Relaxed surfaces of Cu47Ge6Ni (Pm)

Miller indices refer to the conventional cell with roughly a = 7.6 Å, b = 3.6 Å, c = 22.9 Å, beta = 90.1°. A slab's termination, or an adsorbate's site, needn't be the most stable one. Unless it was free, the lattice is the bulk crystal's, which may come from another functional.

A (001) slab (Cu47Ge6Ni), relaxed in RPBE with the first 36 atoms held:
54
Lattice="3.7332 0 0 0 7.848 0 0 0 36.5049" pbc="T T F"
Cu 0 1.43 11.059
Cu 0 4.064 11.052
Cu 0 6.653 11.077
Cu 1.867 0.096 12.363
Cu 1.867 2.767 12.35
Cu 1.867 5.352 12.38
Ge 0 1.431 13.675
Cu 0 4.06 13.667
Cu 0 6.641 13.679
Cu 1.867 0.086 15.004
Cu 1.867 2.762 14.996
Cu 1.867 5.348 14.968
Cu 0 1.421 16.292
Cu 0 4.052 16.281
Cu 0 6.639 16.289
Cu 1.867 0.127 17.569
Cu 1.867 2.71 17.561
Cu 1.867 5.344 17.555
Cu 0 4.002 18.84
Cu 0 1.415 18.884
Cu 0 6.678 18.854
Cu 1.867 0.121 20.182
Cu 1.867 2.702 20.171
Ge 1.867 5.336 20.169
Cu 0 1.407 21.475
Cu 0 3.996 21.478
Cu 0 6.671 21.501
Cu 1.867 0.114 22.798
Cu 1.867 2.693 22.779
Cu 1.867 5.331 22.778
Cu 0 4.029 24.027
Cu 0 1.397 24.08
Cu 0 6.622 24.067
Cu 1.867 2.731 25.337
Cu 1.867 0.067 25.372
Cu 1.867 5.337 25.356
Ge 1.867 2.666 7.135
Ge 1.867 5.405 7.157
Cu 1.867 0.112 7.271
Cu 0 4.033 8.423
Cu 0 1.424 8.459
Cu 0 6.659 8.468
Cu 1.867 0.119 9.811
Cu 1.867 2.747 9.785
Cu 1.867 5.343 9.792
Cu 0 4.05 26.626
Ge 0 1.412 26.663
Cu 0 6.639 26.665
Cu 1.867 2.804 28.027
Cu 1.867 5.357 27.993
Cu 1.867 0.088 28.094
Ni 0 1.507 29.018
Cu 0 6.617 29.204
Ge 0 4.003 29.311

A (001) slab with H added as an adsorbate (Cu94Ge12HNi2), relaxed in RPBE with the first 90 atoms held:
109
Lattice="7.4664 0 0 0 7.848 0 0 0 36.5049" pbc="T T F"
Ge 1.867 2.666 5.885
Ge 5.6 2.666 5.885
Ge 1.867 5.405 5.907
Ge 5.6 5.405 5.907
Cu 1.867 0.112 6.021
Cu 5.6 0.112 6.021
Cu 0 1.424 7.209
Cu 3.733 1.424 7.209
Cu 0 4.033 7.173
Cu 3.733 4.033 7.173
Cu 0 6.659 7.218
Cu 3.733 6.659 7.218
Cu 1.867 2.747 8.535
Cu 5.6 2.747 8.535
Cu 1.867 5.343 8.542
Cu 5.6 5.343 8.542
Cu 1.867 0.119 8.561
Cu 5.6 0.119 8.561
Cu 0 1.43 9.809
Cu 3.733 1.43 9.809
Cu 0 4.064 9.802
Cu 3.733 4.064 9.802
Cu 0 6.653 9.827
Cu 3.733 6.653 9.827
Cu 1.867 0.096 11.113
Cu 5.6 0.096 11.113
Cu 1.867 2.767 11.1
Cu 5.6 2.767 11.1
Cu 1.867 5.352 11.13
Cu 5.6 5.352 11.13
Ge 0 1.431 12.425
Ge 3.733 1.431 12.425
Cu 0 4.06 12.417
Cu 3.733 4.06 12.417
Cu 0 6.641 12.429
Cu 3.733 6.641 12.429
Cu 1.867 2.762 13.746
Cu 5.6 2.762 13.746
Cu 1.867 5.348 13.718
Cu 5.6 5.348 13.718
Cu 1.867 0.086 13.754
Cu 5.6 0.086 13.754
Cu 0 1.421 15.042
Cu 3.733 1.421 15.042
Cu 0 4.052 15.031
Cu 3.733 4.052 15.031
Cu 0 6.639 15.039
Cu 3.733 6.639 15.039
Cu 1.867 0.127 16.319
Cu 5.6 0.127 16.319
Cu 1.867 2.71 16.311
Cu 5.6 2.71 16.311
Cu 1.867 5.344 16.305
Cu 5.6 5.344 16.305
Cu 0 1.415 17.634
Cu 3.733 1.415 17.634
Cu 0 4.002 17.59
Cu 3.733 4.002 17.59
Cu 0 6.678 17.604
Cu 3.733 6.678 17.604
Cu 1.867 0.121 18.932
Cu 5.6 0.121 18.932
Cu 1.867 2.702 18.921
Cu 5.6 2.702 18.921
Ge 1.867 5.336 18.919
Ge 5.6 5.336 18.919
Cu 0 1.407 20.225
Cu 3.733 1.407 20.225
Cu 0 3.996 20.228
Cu 3.733 3.996 20.228
Cu 0 6.671 20.251
Cu 3.733 6.671 20.251
Cu 1.867 0.114 21.548
Cu 5.6 0.114 21.548
Cu 1.867 2.693 21.529
Cu 5.6 2.693 21.529
Cu 1.867 5.331 21.528
Cu 5.6 5.331 21.528
Cu 0 1.397 22.83
Cu 3.733 1.397 22.83
Cu 0 4.029 22.777
Cu 3.733 4.029 22.777
Cu 0 6.622 22.817
Cu 3.733 6.622 22.817
Cu 1.867 0.067 24.122
Cu 5.6 0.067 24.122
Cu 1.867 2.731 24.087
Cu 5.6 2.731 24.087
Cu 1.867 5.337 24.106
Cu 5.6 5.337 24.106
Ge 0 1.418 25.427
Ge 3.733 1.431 25.401
Cu 0 4.064 25.357
Cu 3.733 4.057 25.378
Cu 0 6.645 25.427
Cu 3.733 6.642 25.42
Cu 1.881 0.12 26.816
Cu 5.586 0.12 26.816
Cu 1.831 2.829 26.781
Cu 5.635 2.829 26.781
Cu 1.852 5.377 26.758
Cu 5.615 5.377 26.758
Ni 3.733 1.548 27.746
Ni 0 1.484 27.865
Ge 3.733 4.044 28.039
Cu 0 6.704 28.041
Cu 3.733 6.651 27.952
Ge 0 4.075 28.066
H 0 0.277 28.936

A (001) slab with H added as an adsorbate (Cu94Ge12HNi2), relaxed in RPBE with the first 90 atoms held:
109
Lattice="7.4664 0 0 0 7.848 0 0 0 36.5049" pbc="T T F"
Ge 1.867 2.666 5.885
Ge 5.6 2.666 5.885
Ge 1.867 5.405 5.907
Ge 5.6 5.405 5.907
Cu 1.867 0.112 6.021
Cu 5.6 0.112 6.021
Cu 0 1.424 7.209
Cu 3.733 1.424 7.209
Cu 0 4.033 7.173
Cu 3.733 4.033 7.173
Cu 0 6.659 7.218
Cu 3.733 6.659 7.218
Cu 1.867 2.747 8.535
Cu 5.6 2.747 8.535
Cu 1.867 5.343 8.542
Cu 5.6 5.343 8.542
Cu 1.867 0.119 8.561
Cu 5.6 0.119 8.561
Cu 0 1.43 9.809
Cu 3.733 1.43 9.809
Cu 0 4.064 9.802
Cu 3.733 4.064 9.802
Cu 0 6.653 9.827
Cu 3.733 6.653 9.827
Cu 1.867 0.096 11.113
Cu 5.6 0.096 11.113
Cu 1.867 2.767 11.1
Cu 5.6 2.767 11.1
Cu 1.867 5.352 11.13
Cu 5.6 5.352 11.13
Ge 0 1.431 12.425
Ge 3.733 1.431 12.425
Cu 0 4.06 12.417
Cu 3.733 4.06 12.417
Cu 0 6.641 12.429
Cu 3.733 6.641 12.429
Cu 1.867 2.762 13.746
Cu 5.6 2.762 13.746
Cu 1.867 5.348 13.718
Cu 5.6 5.348 13.718
Cu 1.867 0.086 13.754
Cu 5.6 0.086 13.754
Cu 0 1.421 15.042
Cu 3.733 1.421 15.042
Cu 0 4.052 15.031
Cu 3.733 4.052 15.031
Cu 0 6.639 15.039
Cu 3.733 6.639 15.039
Cu 1.867 0.127 16.319
Cu 5.6 0.127 16.319
Cu 1.867 2.71 16.311
Cu 5.6 2.71 16.311
Cu 1.867 5.344 16.305
Cu 5.6 5.344 16.305
Cu 0 1.415 17.634
Cu 3.733 1.415 17.634
Cu 0 4.002 17.59
Cu 3.733 4.002 17.59
Cu 0 6.678 17.604
Cu 3.733 6.678 17.604
Cu 1.867 0.121 18.932
Cu 5.6 0.121 18.932
Cu 1.867 2.702 18.921
Cu 5.6 2.702 18.921
Ge 1.867 5.336 18.919
Ge 5.6 5.336 18.919
Cu 0 1.407 20.225
Cu 3.733 1.407 20.225
Cu 0 3.996 20.228
Cu 3.733 3.996 20.228
Cu 0 6.671 20.251
Cu 3.733 6.671 20.251
Cu 1.867 0.114 21.548
Cu 5.6 0.114 21.548
Cu 1.867 2.693 21.529
Cu 5.6 2.693 21.529
Cu 1.867 5.331 21.528
Cu 5.6 5.331 21.528
Cu 0 1.397 22.83
Cu 3.733 1.397 22.83
Cu 0 4.029 22.777
Cu 3.733 4.029 22.777
Cu 0 6.622 22.817
Cu 3.733 6.622 22.817
Cu 1.867 0.067 24.122
Cu 5.6 0.067 24.122
Cu 1.867 2.731 24.087
Cu 5.6 2.731 24.087
Cu 1.867 5.337 24.106
Cu 5.6 5.337 24.106
Ge 0.01 1.421 25.41
Ge 3.715 1.416 25.409
Cu 0.02 4.062 25.359
Cu 3.743 4.055 25.372
Cu 0.015 6.644 25.407
Cu 3.71 6.652 25.428
Cu 5.628 5.379 26.725
Cu 5.601 0.116 26.788
Cu 1.876 2.827 26.788
Cu 5.646 2.837 26.761
Cu 1.879 5.363 26.755
Cu 1.885 0.102 26.932
Ni 3.794 1.549 27.755
Ni 7.46 1.523 27.816
Ge 3.776 4.047 28.04
Cu 3.805 6.626 27.96
Cu 7.439 6.639 28.003
Ge 0.002 4.059 28.059
H 0.818 0.251 28.457

A (001) slab with H added as an adsorbate (Cu94Ge12HNi2), relaxed in RPBE with the first 90 atoms held:
109
Lattice="7.4664 0 0 0 7.848 0 0 0 36.5049" pbc="T T F"
Ge 1.867 2.666 5.885
Ge 5.6 2.666 5.885
Ge 1.867 5.405 5.907
Ge 5.6 5.405 5.907
Cu 1.867 0.112 6.021
Cu 5.6 0.112 6.021
Cu 0 1.424 7.209
Cu 3.733 1.424 7.209
Cu 0 4.033 7.173
Cu 3.733 4.033 7.173
Cu 0 6.659 7.218
Cu 3.733 6.659 7.218
Cu 1.867 2.747 8.535
Cu 5.6 2.747 8.535
Cu 1.867 5.343 8.542
Cu 5.6 5.343 8.542
Cu 1.867 0.119 8.561
Cu 5.6 0.119 8.561
Cu 0 1.43 9.809
Cu 3.733 1.43 9.809
Cu 0 4.064 9.802
Cu 3.733 4.064 9.802
Cu 0 6.653 9.827
Cu 3.733 6.653 9.827
Cu 1.867 0.096 11.113
Cu 5.6 0.096 11.113
Cu 1.867 2.767 11.1
Cu 5.6 2.767 11.1
Cu 1.867 5.352 11.13
Cu 5.6 5.352 11.13
Ge 0 1.431 12.425
Ge 3.733 1.431 12.425
Cu 0 4.06 12.417
Cu 3.733 4.06 12.417
Cu 0 6.641 12.429
Cu 3.733 6.641 12.429
Cu 1.867 2.762 13.746
Cu 5.6 2.762 13.746
Cu 1.867 5.348 13.718
Cu 5.6 5.348 13.718
Cu 1.867 0.086 13.754
Cu 5.6 0.086 13.754
Cu 0 1.421 15.042
Cu 3.733 1.421 15.042
Cu 0 4.052 15.031
Cu 3.733 4.052 15.031
Cu 0 6.639 15.039
Cu 3.733 6.639 15.039
Cu 1.867 0.127 16.319
Cu 5.6 0.127 16.319
Cu 1.867 2.71 16.311
Cu 5.6 2.71 16.311
Cu 1.867 5.344 16.305
Cu 5.6 5.344 16.305
Cu 0 1.415 17.634
Cu 3.733 1.415 17.634
Cu 0 4.002 17.59
Cu 3.733 4.002 17.59
Cu 0 6.678 17.604
Cu 3.733 6.678 17.604
Cu 1.867 0.121 18.932
Cu 5.6 0.121 18.932
Cu 1.867 2.702 18.921
Cu 5.6 2.702 18.921
Ge 1.867 5.336 18.919
Ge 5.6 5.336 18.919
Cu 0 1.407 20.225
Cu 3.733 1.407 20.225
Cu 0 3.996 20.228
Cu 3.733 3.996 20.228
Cu 0 6.671 20.251
Cu 3.733 6.671 20.251
Cu 1.867 0.114 21.548
Cu 5.6 0.114 21.548
Cu 1.867 2.693 21.529
Cu 5.6 2.693 21.529
Cu 1.867 5.331 21.528
Cu 5.6 5.331 21.528
Cu 0 1.397 22.83
Cu 3.733 1.397 22.83
Cu 0 4.029 22.777
Cu 3.733 4.029 22.777
Cu 0 6.622 22.817
Cu 3.733 6.622 22.817
Cu 1.867 0.067 24.122
Cu 5.6 0.067 24.122
Cu 1.867 2.731 24.087
Cu 5.6 2.731 24.087
Cu 1.867 5.337 24.106
Cu 5.6 5.337 24.106
Ge 0 1.412 25.41
Ge 3.733 1.417 25.41
Cu 0 4.048 25.392
Cu 3.733 4.07 25.36
Cu 0 6.638 25.423
Cu 3.733 6.646 25.421
Cu 1.875 2.833 26.747
Cu 5.592 2.833 26.747
Cu 1.874 5.372 26.771
Cu 5.593 5.372 26.771
Cu 1.844 0.106 26.851
Cu 5.623 0.106 26.851
Ni 3.733 1.519 27.755
Ni 0 1.579 27.824
Ge 3.733 4.032 28.041
Cu 0 6.658 27.999
Cu 3.733 6.664 27.957
Ge 0 4.062 28.085
H 0 2.51 29.121

A (001) slab with OH added as an adsorbate (Cu94Ge12HNi2O), relaxed in RPBE with the first 90 atoms held:
110
Lattice="7.4664 0 0 0 7.848 0 0 0 36.5049" pbc="T T F"
Ge 1.867 2.666 5.885
Ge 5.6 2.666 5.885
Ge 1.867 5.405 5.907
Ge 5.6 5.405 5.907
Cu 1.867 0.112 6.021
Cu 5.6 0.112 6.021
Cu 0 1.424 7.209
Cu 3.733 1.424 7.209
Cu 0 4.033 7.173
Cu 3.733 4.033 7.173
Cu 0 6.659 7.218
Cu 3.733 6.659 7.218
Cu 1.867 2.747 8.535
Cu 5.6 2.747 8.535
Cu 1.867 5.343 8.542
Cu 5.6 5.343 8.542
Cu 1.867 0.119 8.561
Cu 5.6 0.119 8.561
Cu 0 1.43 9.809
Cu 3.733 1.43 9.809
Cu 0 4.064 9.802
Cu 3.733 4.064 9.802
Cu 0 6.653 9.827
Cu 3.733 6.653 9.827
Cu 1.867 0.096 11.113
Cu 5.6 0.096 11.113
Cu 1.867 2.767 11.1
Cu 5.6 2.767 11.1
Cu 1.867 5.352 11.13
Cu 5.6 5.352 11.13
Ge 0 1.431 12.425
Ge 3.733 1.431 12.425
Cu 0 4.06 12.417
Cu 3.733 4.06 12.417
Cu 0 6.641 12.429
Cu 3.733 6.641 12.429
Cu 1.867 2.762 13.746
Cu 5.6 2.762 13.746
Cu 1.867 5.348 13.718
Cu 5.6 5.348 13.718
Cu 1.867 0.086 13.754
Cu 5.6 0.086 13.754
Cu 0 1.421 15.042
Cu 3.733 1.421 15.042
Cu 0 4.052 15.031
Cu 3.733 4.052 15.031
Cu 0 6.639 15.039
Cu 3.733 6.639 15.039
Cu 1.867 0.127 16.319
Cu 5.6 0.127 16.319
Cu 1.867 2.71 16.311
Cu 5.6 2.71 16.311
Cu 1.867 5.344 16.305
Cu 5.6 5.344 16.305
Cu 0 1.415 17.634
Cu 3.733 1.415 17.634
Cu 0 4.002 17.59
Cu 3.733 4.002 17.59
Cu 0 6.678 17.604
Cu 3.733 6.678 17.604
Cu 1.867 0.121 18.932
Cu 5.6 0.121 18.932
Cu 1.867 2.702 18.921
Cu 5.6 2.702 18.921
Ge 1.867 5.336 18.919
Ge 5.6 5.336 18.919
Cu 0 1.407 20.225
Cu 3.733 1.407 20.225
Cu 0 3.996 20.228
Cu 3.733 3.996 20.228
Cu 0 6.671 20.251
Cu 3.733 6.671 20.251
Cu 1.867 0.114 21.548
Cu 5.6 0.114 21.548
Cu 1.867 2.693 21.529
Cu 5.6 2.693 21.529
Cu 1.867 5.331 21.528
Cu 5.6 5.331 21.528
Cu 0 1.397 22.83
Cu 3.733 1.397 22.83
Cu 0 4.029 22.777
Cu 3.733 4.029 22.777
Cu 0 6.622 22.817
Cu 3.733 6.622 22.817
Cu 1.867 0.067 24.122
Cu 5.6 0.067 24.122
Cu 1.867 2.731 24.087
Cu 5.6 2.731 24.087
Cu 1.867 5.337 24.106
Cu 5.6 5.337 24.106
Cu 7.457 4.066 25.345
Ge 3.736 1.434 25.387
Cu 3.733 4.063 25.376
Cu 3.74 6.641 25.408
Ge 7.464 1.423 25.472
Cu 7.462 6.645 25.456
Cu 1.846 5.389 26.747
Cu 1.872 0.119 26.77
Cu 5.598 0.124 26.795
Cu 1.83 2.842 26.756
Cu 5.627 2.837 26.783
Cu 5.615 5.386 26.761
Ni 3.718 1.545 27.724
Ni 0.021 1.547 27.92
Cu 3.722 6.664 27.927
Ge 3.719 4.05 28.036
Ge 0.009 4.087 28.042
Cu 0.016 6.642 28.118
O 7.419 0.31 29.42
H 6.549 0.358 29.849

A (001) slab with OH added as an adsorbate (Cu94Ge12HNi2O), relaxed in RPBE with the first 90 atoms held:
110
Lattice="7.4664 0 0 0 7.848 0 0 0 36.5049" pbc="T T F"
Ge 1.867 2.666 5.885
Ge 5.6 2.666 5.885
Ge 1.867 5.405 5.907
Ge 5.6 5.405 5.907
Cu 1.867 0.112 6.021
Cu 5.6 0.112 6.021
Cu 0 1.424 7.209
Cu 3.733 1.424 7.209
Cu 0 4.033 7.173
Cu 3.733 4.033 7.173
Cu 0 6.659 7.218
Cu 3.733 6.659 7.218
Cu 1.867 2.747 8.535
Cu 5.6 2.747 8.535
Cu 1.867 5.343 8.542
Cu 5.6 5.343 8.542
Cu 1.867 0.119 8.561
Cu 5.6 0.119 8.561
Cu 0 1.43 9.809
Cu 3.733 1.43 9.809
Cu 0 4.064 9.802
Cu 3.733 4.064 9.802
Cu 0 6.653 9.827
Cu 3.733 6.653 9.827
Cu 1.867 0.096 11.113
Cu 5.6 0.096 11.113
Cu 1.867 2.767 11.1
Cu 5.6 2.767 11.1
Cu 1.867 5.352 11.13
Cu 5.6 5.352 11.13
Ge 0 1.431 12.425
Ge 3.733 1.431 12.425
Cu 0 4.06 12.417
Cu 3.733 4.06 12.417
Cu 0 6.641 12.429
Cu 3.733 6.641 12.429
Cu 1.867 2.762 13.746
Cu 5.6 2.762 13.746
Cu 1.867 5.348 13.718
Cu 5.6 5.348 13.718
Cu 1.867 0.086 13.754
Cu 5.6 0.086 13.754
Cu 0 1.421 15.042
Cu 3.733 1.421 15.042
Cu 0 4.052 15.031
Cu 3.733 4.052 15.031
Cu 0 6.639 15.039
Cu 3.733 6.639 15.039
Cu 1.867 0.127 16.319
Cu 5.6 0.127 16.319
Cu 1.867 2.71 16.311
Cu 5.6 2.71 16.311
Cu 1.867 5.344 16.305
Cu 5.6 5.344 16.305
Cu 0 1.415 17.634
Cu 3.733 1.415 17.634
Cu 0 4.002 17.59
Cu 3.733 4.002 17.59
Cu 0 6.678 17.604
Cu 3.733 6.678 17.604
Cu 1.867 0.121 18.932
Cu 5.6 0.121 18.932
Cu 1.867 2.702 18.921
Cu 5.6 2.702 18.921
Ge 1.867 5.336 18.919
Ge 5.6 5.336 18.919
Cu 0 1.407 20.225
Cu 3.733 1.407 20.225
Cu 0 3.996 20.228
Cu 3.733 3.996 20.228
Cu 0 6.671 20.251
Cu 3.733 6.671 20.251
Cu 1.867 0.114 21.548
Cu 5.6 0.114 21.548
Cu 1.867 2.693 21.529
Cu 5.6 2.693 21.529
Cu 1.867 5.331 21.528
Cu 5.6 5.331 21.528
Cu 0 1.397 22.83
Cu 3.733 1.397 22.83
Cu 0 4.029 22.777
Cu 3.733 4.029 22.777
Cu 0 6.622 22.817
Cu 3.733 6.622 22.817
Cu 1.867 0.067 24.122
Cu 5.6 0.067 24.122
Cu 1.867 2.731 24.087
Cu 5.6 2.731 24.087
Cu 1.867 5.337 24.106
Cu 5.6 5.337 24.106
Cu 3.786 4.054 25.365
Cu 7.413 4.054 25.365
Cu 3.763 6.651 25.407
Cu 7.437 6.651 25.407
Ge 3.788 1.426 25.506
Ge 7.412 1.426 25.505
Cu 1.867 2.926 26.601
Cu 1.867 0.037 26.674
Cu 1.867 5.385 26.735
Cu 5.6 5.374 26.748
Cu 5.6 0.192 26.976
Cu 5.6 2.746 27.005
Ni 0.274 1.545 27.923
Ni 3.459 1.545 27.924
Cu 0.001 6.644 27.937
Cu 3.732 6.644 27.937
Ge 0 4.102 28.034
Ge 3.734 4.101 28.035
O 1.866 1.418 29.136
H 1.866 0.531 29.538

A (001) slab with OH added as an adsorbate (Cu94Ge12HNi2O), relaxed in RPBE with the first 90 atoms held:
110
Lattice="7.4664 0 0 0 7.848 0 0 0 36.5049" pbc="T T F"
Ge 0 4.003 5.944
Ge 3.733 4.003 5.944
Cu 0 6.617 6.051
Cu 3.733 6.617 6.051
Ni 0 1.507 6.237
Ni 3.733 1.507 6.237
Cu 1.867 0.088 7.161
Cu 5.6 0.088 7.161
Cu 1.867 2.804 7.228
Cu 5.6 2.804 7.228
Cu 1.867 5.357 7.262
Cu 5.6 5.357 7.262
Ge 0 1.412 8.592
Ge 3.733 1.412 8.592
Cu 0 4.05 8.629
Cu 3.733 4.05 8.629
Cu 0 6.639 8.59
Cu 3.733 6.639 8.59
Cu 1.867 0.067 9.882
Cu 5.6 0.067 9.882
Cu 1.867 2.731 9.918
Cu 5.6 2.731 9.918
Cu 1.867 5.337 9.899
Cu 5.6 5.337 9.899
Cu 0 1.397 11.175
Cu 3.733 1.397 11.175
Cu 0 4.029 11.228
Cu 3.733 4.029 11.228
Cu 0 6.622 11.188
Cu 3.733 6.622 11.188
Cu 1.867 0.114 12.457
Cu 5.6 0.114 12.457
Cu 1.867 2.693 12.476
Cu 5.6 2.693 12.476
Cu 1.867 5.331 12.477
Cu 5.6 5.331 12.477
Cu 0 1.407 13.78
Cu 3.733 1.407 13.78
Cu 0 3.996 13.777
Cu 3.733 3.996 13.777
Cu 0 6.671 13.754
Cu 3.733 6.671 13.754
Cu 1.867 0.121 15.073
Cu 5.6 0.121 15.073
Cu 1.867 2.702 15.084
Cu 5.6 2.702 15.084
Ge 1.867 5.336 15.086
Ge 5.6 5.336 15.086
Cu 0 1.415 16.371
Cu 3.733 1.415 16.371
Cu 0 4.002 16.415
Cu 3.733 4.002 16.415
Cu 0 6.678 16.401
Cu 3.733 6.678 16.401
Cu 1.867 0.127 17.686
Cu 5.6 0.127 17.686
Cu 1.867 2.71 17.694
Cu 5.6 2.71 17.694
Cu 1.867 5.344 17.7
Cu 5.6 5.344 17.7
Cu 0 1.421 18.963
Cu 3.733 1.421 18.963
Cu 0 4.052 18.974
Cu 3.733 4.052 18.974
Cu 0 6.639 18.966
Cu 3.733 6.639 18.966
Cu 1.867 0.086 20.251
Cu 5.6 0.086 20.251
Cu 1.867 2.762 20.259
Cu 5.6 2.762 20.259
Cu 1.867 5.348 20.287
Cu 5.6 5.348 20.287
Ge 0 1.431 21.58
Ge 3.733 1.431 21.58
Cu 0 4.06 21.588
Cu 3.733 4.06 21.588
Cu 0 6.641 21.576
Cu 3.733 6.641 21.576
Cu 1.867 0.096 22.892
Cu 5.6 0.096 22.892
Cu 1.867 2.767 22.905
Cu 5.6 2.767 22.905
Cu 1.867 5.352 22.875
Cu 5.6 5.352 22.875
Cu 0 1.43 24.195
Cu 3.733 1.43 24.195
Cu 0 4.064 24.203
Cu 3.733 4.064 24.203
Cu 0 6.653 24.178
Cu 3.733 6.653 24.178
Cu 1.867 0.113 25.421
Cu 1.867 2.753 25.426
Cu 1.867 5.354 25.442
Cu 5.6 0.127 25.455
Cu 5.6 2.746 25.481
Cu 5.6 5.337 25.466
Cu 0.018 1.425 26.82
Cu 3.715 1.425 26.82
Cu 3.754 6.655 26.777
Cu 7.446 6.655 26.777
Cu 0.021 4.024 26.852
Cu 3.712 4.024 26.852
Cu 1.867 0.075 27.932
Cu 5.6 0.108 27.996
Ge 1.867 5.437 28.04
Ge 5.6 2.653 28.106
Ge 5.6 5.401 28.106
Ge 1.867 2.607 28.213
O 1.867 2.547 30.062
H 1.867 3.448 30.432
